Relaxed structures from a DFT study of Sc on Si's site at the I3 (T2) stacking fault on (0001) in Si (P63/mmc)

They can include metastable forms, forms that only their symmetry keeps from distorting, and reference structures, such as a clean host or a free molecule. Many lattices were held, and may come from another functional. Learned potentials proposed many of the starting structures, and made any amorphous part.

A periodic cell with the fault and a point defect at one site (1 Sc and 239 Si atoms, charge -1), relaxed in r2SCAN:
240
Lattice="11.487 -6.632 0 0 13.264 0 0 0 31.6319" pbc="T T T"
Si 9.567 -3.317 0.027
Si 0.002 0.001 0.018
Si 7.652 0.002 0.018
Si 11.483 0.003 0.027
Si 9.574 3.315 0.027
Si 3.827 6.626 0.017
Si 7.657 6.634 0.027
Si 1.911 9.944 0.027
Si 5.744 9.944 0.027
Si 3.825 -0.247 2.298
Si 1.697 3.438 2.297
Si 5.968 3.446 2.291
Si 9.534 -3.313 2.399
Si 0.001 0.001 2.392
Si 7.65 0.001 2.391
Si 11.464 0.031 2.399
Si 9.609 3.317 2.399
Si 3.826 6.625 2.391
Si 7.677 6.664 2.399
Si 1.898 9.914 2.399
Si 5.759 9.913 2.399
Sc 3.836 2.217 3.108
Si 7.657 -4.42 3.199
Si 11.432 -4.414 3.186
Si 5.759 -1.155 3.185
Si 9.568 -1.104 3.185
Si 7.71 2.218 3.185
Si 9.572 5.527 3.185
Si 1.878 5.566 3.185
Si 5.775 5.569 3.185
Si 0 8.843 3.199
Si 3.828 8.839 3.185
Si 1.893 12.109 3.186
Si 1.922 -1.105 5.56
Si 5.732 -1.105 5.559
Si 9.569 -1.105 5.558
Si 0.003 2.218 5.56
Si 7.65 2.218 5.56
Si 11.485 2.21 5.564
Si 1.909 5.518 5.559
Si 5.746 5.517 5.56
Si 9.572 5.527 5.558
Si 3.827 8.84 5.558
Si 7.656 8.842 5.564
Si 3.826 2.209 5.717
Si 5.741 -3.315 6.36
Si 9.572 -3.317 6.36
Si 0.001 0.001 6.353
Si 3.827 -0.01 6.401
Si 7.653 0.001 6.353
Si 1.904 3.32 6.401
Si 5.748 3.319 6.401
Si 9.568 3.315 6.359
Si -0.001 6.63 6.36
Si 3.827 6.627 6.352
Si 7.654 6.63 6.359
Si 1.913 9.949 6.36
Si 9.569 -3.316 8.73
Si 0.002 0.001 8.727
Si 7.652 0.001 8.727
Si 11.483 0 8.73
Si 9.572 3.316 8.73
Si 3.827 6.627 8.726
Si 7.658 6.631 8.73
Si 1.913 9.945 8.73
Si 5.741 9.945 8.73
Si 3.827 -0.023 8.759
Si 1.893 3.326 8.759
Si 5.761 3.326 8.759
Si 11.476 -4.424 9.543
Si 5.748 -1.113 9.543
Si 9.567 -1.104 9.527
Si 3.827 2.21 9.523
Si 7.665 2.208 9.543
Si 11.485 2.21 9.528
Si 1.91 5.535 9.543
Si 5.744 5.534 9.543
Si 9.574 5.528 9.527
Si 3.827 8.838 9.527
Si 7.656 8.842 9.528
Si 1.907 12.151 9.543
Si 11.481 -4.426 11.909
Si 5.747 -1.109 11.909
Si 9.571 -1.107 11.899
Si 3.827 2.21 11.893
Si 7.661 2.206 11.909
Si 11.485 2.21 11.898
Si 1.914 5.531 11.909
Si 5.741 5.531 11.909
Si 9.571 5.526 11.899
Si 3.827 8.842 11.899
Si 7.656 8.842 11.898
Si 1.908 12.156 11.909
Si 9.568 -3.316 12.697
Si 3.827 -0.001 12.693
Si 7.659 -0.003 12.702
Si 11.483 0 12.697
Si 1.913 3.315 12.693
Si 5.741 3.315 12.693
Si 9.573 3.316 12.697
Si 3.827 6.634 12.702
Si 7.658 6.632 12.697
Si 11.482 6.629 12.703
Si 1.912 9.944 12.697
Si 5.742 9.944 12.697
Si 9.57 -3.316 15.046
Si 3.828 -0.001 15.042
Si 7.658 -0.002 15.05
Si 11.485 0 15.046
Si 1.914 3.315 15.042
Si 5.743 3.315 15.043
Si 9.573 3.316 15.046
Si 3.828 6.633 15.05
Si 7.658 6.632 15.046
Si 11.485 6.63 15.05
Si 1.914 9.945 15.046
Si 5.742 9.945 15.046
Si 9.571 -5.527 15.842
Si 7.656 -2.212 15.842
Si 1.914 1.104 15.838
Si 5.742 1.104 15.838
Si 9.571 1.105 15.842
Si -0.001 4.42 15.838
Si 3.828 4.42 15.838
Si 7.657 4.42 15.838
Si 1.913 7.736 15.842
Si 5.743 7.736 15.842
Si 0 11.052 15.842
Si 3.828 11.052 15.838
Si 3.828 -2.211 18.209
Si 7.657 -2.212 18.211
Si 1.914 1.104 18.208
Si 5.742 1.104 18.209
Si 9.572 1.104 18.211
Si 0 4.42 18.208
Si 3.828 4.419 18.209
Si 7.657 4.42 18.208
Si 1.914 7.736 18.211
Si 5.743 7.736 18.211
Si 9.572 7.736 18.211
Si -0.001 11.052 18.211
Si 5.743 -3.317 19.004
Si 9.573 -3.317 19.003
Si 0 -0.001 19.004
Si 3.828 -0.001 19.003
Si 7.657 -0.001 19.004
Si 1.914 3.315 19.003
Si 5.743 3.315 19.003
Si 9.571 3.315 19.004
Si 0 6.63 19.004
Si 3.828 6.63 19.004
Si 7.657 6.63 19.003
Si 1.914 9.947 19.003
Si 5.742 -3.317 21.352
Si 9.572 -3.318 21.352
Si 0 -0.001 21.353
Si 3.828 -0.001 21.353
Si 7.656 -0.001 21.353
Si 1.914 3.314 21.353
Si 5.742 3.314 21.353
Si 9.571 3.314 21.352
Si 0 6.63 21.352
Si 3.828 6.629 21.353
Si 7.657 6.63 21.352
Si 1.914 9.947 21.352
Si 1.915 -1.106 22.148
Si 5.742 -1.106 22.148
Si 9.572 -1.106 22.143
Si 0 2.21 22.148
Si 3.828 2.209 22.149
Si 7.657 2.21 22.148
Si 1.914 5.524 22.148
Si 5.743 5.524 22.148
Si 9.572 5.526 22.143
Si 0 8.841 22.144
Si 3.828 8.841 22.143
Si 7.657 8.842 22.144
Si 1.915 -1.107 24.517
Si 5.741 -1.107 24.517
Si 9.572 -1.107 24.51
Si 0 2.211 24.517
Si 3.828 2.209 24.518
Si 7.657 2.211 24.517
Si 1.913 5.524 24.517
Si 5.743 5.524 24.517
Si 9.571 5.525 24.51
Si -0.001 8.841 24.512
Si 3.828 8.842 24.51
Si 7.657 8.842 24.512
Si 9.569 -3.316 25.312
Si 3.828 0 25.321
Si 7.659 -0.003 25.309
Si 11.484 0 25.312
Si 1.914 3.314 25.321
Si 5.741 3.314 25.321
Si 9.573 3.316 25.312
Si 3.828 6.633 25.309
Si 7.659 6.632 25.311
Si 11.484 6.629 25.309
Si 1.914 9.944 25.312
Si 5.742 9.944 25.312
Si 9.567 -3.315 27.678
Si 3.827 0 27.691
Si 7.663 -0.005 27.672
Si 11.482 0.002 27.679
Si 1.914 3.314 27.691
Si 5.741 3.314 27.69
Si 9.575 3.316 27.678
Si 3.827 6.638 27.672
Si 7.66 6.634 27.678
Si 11.479 6.627 27.673
Si 1.913 9.943 27.678
Si 5.743 9.943 27.679
Si 11.477 -4.428 28.469
Si 5.751 -1.111 28.469
Si 9.573 -1.107 28.486
Si 3.828 2.21 28.505
Si 7.666 2.204 28.468
Si 1.913 5.536 28.469
Si 5.742 5.536 28.468
Si 9.569 5.524 28.486
Si -0.001 8.842 28.484
Si 3.828 8.844 28.486
Si 7.657 8.842 28.484
Si 1.904 12.153 28.469
Si 11.471 -4.425 30.832
Si 5.751 -1.117 30.831
Si 7.671 2.207 30.83
Si 1.908 5.54 30.831
Si 5.746 5.54 30.83
Si 1.903 12.147 30.832
Si 9.57 -1.105 30.858
Si 3.827 2.21 30.885
Si 11.485 2.21 30.855
Si 9.571 5.526 30.858
Si 3.827 8.841 30.858
Si 7.656 8.841 30.855
Si 3.827 -0.043 31.615
Si 1.876 3.336 31.615
Si 5.778 3.336 31.612

A periodic cell with the fault and a point defect at one site (1 Sc and 239 Si atoms, charge -1), relaxed in r2SCAN:
240
Lattice="11.487 -6.632 0 0 13.264 0 0 0 31.6319" pbc="T T T"
Si 9.554 -3.268 0.016
Si 3.881 -0.01 0.016
Si 7.658 -0.002 0.03
Si 5.742 3.313 0.017
Si 9.539 3.274 0.016
Si 1.933 3.364 0.016
Si 0 6.633 0.017
Si 3.829 6.63 0.03
Si 7.606 6.622 0.016
Si 1.949 9.906 0.016
Si 5.746 9.945 0.017
Si 9.582 -3.319 2.391
Si 3.824 -0.009 2.391
Si 7.658 -0.002 2.395
Si 1.906 3.313 2.391
Si 5.742 3.313 2.39
Si 9.569 3.323 2.391
Si 0.001 6.632 2.39
Si 3.83 6.63 2.395
Si 7.664 6.623 2.391
Si 5.745 9.945 2.39
Si 1.919 9.955 2.391
Si 0 13.262 2.554
Si 7.662 -4.425 3.184
Si 5.742 -1.106 3.191
Si 9.574 -1.109 3.191
Si 0.001 2.219 3.234
Si 3.826 2.207 3.184
Si 7.66 2.21 3.191
Si 1.915 5.523 3.191
Si 5.746 5.526 3.191
Si 9.565 5.52 3.234
Si 0 8.845 3.184
Si 3.828 8.842 3.191
Si 1.924 12.152 3.234
Si 7.663 -4.425 5.559
Si 1.935 -1.118 5.591
Si 5.746 -1.108 5.562
Si 9.574 -1.105 5.562
Si 0.001 2.232 5.591
Si 3.826 2.207 5.559
Si 7.657 2.209 5.562
Si 1.915 5.527 5.562
Si 5.743 5.524 5.562
Si 9.553 5.514 5.592
Si 0.001 8.846 5.559
Si 3.832 8.841 5.562
Si 9.567 -3.311 6.376
Si 3.838 0 6.376
Si 7.658 -0.002 6.36
Si 1.921 3.321 6.376
Si 5.74 3.312 6.359
Si 9.57 3.305 6.376
Si 0 6.634 6.359
Si 3.829 6.63 6.36
Si 7.649 6.632 6.376
Si 1.918 9.938 6.376
Si 5.747 9.944 6.359
Si 0 13.262 6.355
Si 9.568 -3.316 8.739
Si 3.834 0.001 8.739
Si 7.658 -0.002 8.729
Si 1.92 3.316 8.739
Si 5.744 3.314 8.729
Si 9.574 3.309 8.739
Si 0 6.63 8.729
Si 3.829 6.63 8.73
Si 7.654 6.633 8.739
Si 1.914 9.941 8.739
Si 5.744 9.946 8.729
Si 0 13.262 8.724
Si 1.915 -1.107 9.528
Si 5.746 -1.108 9.532
Si 9.573 -1.105 9.532
Si 0.001 2.209 9.528
Si 3.833 2.211 9.538
Si 7.656 2.208 9.532
Si 1.915 5.528 9.532
Si 5.742 5.524 9.532
Si 9.573 5.525 9.528
Si 0.001 8.837 9.538
Si 3.832 8.84 9.532
Si 7.655 8.843 9.538
Si 5.745 -1.108 11.901
Si 9.573 -1.106 11.901
Si 0 2.209 11.898
Si 3.831 2.21 11.905
Si 7.657 2.208 11.901
Si 1.915 5.526 11.901
Si 5.743 5.524 11.901
Si 9.573 5.525 11.897
Si 0 8.839 11.904
Si 3.831 8.84 11.901
Si 7.657 8.842 11.905
Si 1.915 12.157 11.897
Si 9.573 -3.317 12.694
Si 3.829 -0.003 12.693
Si 7.658 -0.002 12.696
Si 1.914 3.314 12.694
Si 5.744 3.315 12.698
Si 9.572 3.315 12.694
Si 0 6.629 12.698
Si 3.829 6.63 12.696
Si 7.658 6.629 12.694
Si 1.915 9.947 12.694
Si 5.743 9.947 12.698
Si 0 13.262 12.694
Si 9.573 -3.318 15.043
Si 3.829 -0.002 15.042
Si 7.658 -0.002 15.044
Si 1.914 3.314 15.043
Si 5.744 3.315 15.046
Si 9.573 3.315 15.042
Si 0 6.63 15.046
Si 3.829 6.63 15.044
Si 7.659 6.63 15.042
Si 1.915 9.947 15.042
Si 5.743 9.947 15.046
Si 0 13.262 15.043
Si 7.659 -2.213 15.837
Si 1.915 1.104 15.837
Si 5.743 1.103 15.837
Si 9.572 1.104 15.837
Si 0 4.419 15.838
Si 3.828 4.419 15.837
Si 7.659 4.42 15.837
Si 1.915 7.737 15.837
Si 5.744 7.735 15.837
Si 9.573 7.736 15.837
Si 0 11.052 15.837
Si 3.828 11.052 15.837
Si 7.659 -2.213 18.207
Si 1.914 1.103 18.208
Si 5.743 1.103 18.207
Si 9.572 1.105 18.207
Si 0 4.418 18.207
Si 3.828 4.419 18.207
Si 7.659 4.42 18.207
Si 1.915 7.737 18.207
Si 5.745 7.735 18.207
Si 9.573 7.735 18.208
Si 0 11.052 18.208
Si 3.828 11.052 18.207
Si 9.574 -3.318 19.003
Si 3.829 -0.002 19.003
Si 7.658 -0.002 18.999
Si 1.914 3.314 19.003
Si 5.744 3.314 18.997
Si 9.573 3.315 19.003
Si 0 6.63 18.998
Si 3.829 6.63 18.999
Si 7.659 6.63 19.003
Si 1.915 9.947 19.003
Si 5.743 9.946 18.997
Si 0 13.262 19.004
Si 7.658 -0.002 21.347
Si 5.744 3.314 21.345
Si 0 6.629 21.345
Si 3.829 6.63 21.347
Si 5.742 9.946 21.345
Si 9.574 -3.318 21.352
Si 3.828 -0.003 21.352
Si 1.913 3.314 21.352
Si 9.571 3.315 21.352
Si 7.658 6.629 21.352
Si 1.915 9.947 21.352
Si 0 13.262 21.354
Si 5.745 -1.109 22.142
Si 9.573 -1.105 22.142
Si 3.831 2.21 22.139
Si 7.656 2.208 22.142
Si 1.914 5.527 22.142
Si 5.741 5.523 22.142
Si 0 8.838 22.139
Si 3.831 8.84 22.142
Si 7.656 8.842 22.139
Si 0 2.208 22.151
Si 9.573 5.526 22.151
Si 1.913 12.158 22.151
Si 5.748 -1.109 24.51
Si 9.572 -1.102 24.51
Si 0 2.208 24.523
Si 3.836 2.213 24.504
Si 7.655 2.206 24.51
Si 1.915 5.529 24.51
Si 5.739 5.523 24.51
Si 9.573 5.525 24.522
Si 0 8.833 24.504
Si 3.833 8.838 24.51
Si 7.651 8.845 24.504
Si 1.913 12.158 24.522
Si 9.563 -3.313 25.3
Si 3.838 0.004 25.3
Si 7.658 -0.002 25.316
Si 1.924 3.319 25.3
Si 5.746 3.315 25.318
Si 9.573 3.304 25.3
Si 0 6.628 25.318
Si 3.829 6.63 25.316
Si 7.649 6.636 25.3
Si 1.914 9.936 25.3
Si 5.741 9.947 25.318
Si 0 13.262 25.336
Si 9.563 -3.307 27.662
Si 3.843 0.001 27.662
Si 7.658 -0.002 27.686
Si 1.924 3.325 27.662
Si 5.743 3.314 27.689
Si 9.568 3.3 27.662
Si 0 6.631 27.689
Si 3.829 6.63 27.686
Si 7.644 6.633 27.662
Si 1.919 9.932 27.662
Si 5.744 9.946 27.689
Si 0 13.262 27.715
Si 0 2.251 28.444
Si 9.537 5.504 28.444
Si 1.951 12.136 28.444
Si 7.662 -4.425 28.481
Si 5.747 -1.107 28.49
Si 9.571 -1.104 28.49
Si 3.825 2.207 28.481
Si 7.657 2.206 28.49
Si 1.917 5.528 28.49
Si 5.74 5.525 28.49
Si 0 8.846 28.481
Si 3.831 8.838 28.49
Si 2.13 -1.231 30.758
Si 0.001 2.459 30.758
Si 9.355 5.4 30.757
Si 7.663 -4.425 30.855
Si 5.781 -1.11 30.862
Si 9.556 -1.072 30.862
Si 3.825 2.207 30.855
Si 7.637 2.178 30.862
Si 5.706 5.523 30.862
Si 1.931 5.559 30.862
Si 0.001 8.847 30.855
Si 3.851 8.809 30.862
Sc 11.485 6.631 31.578
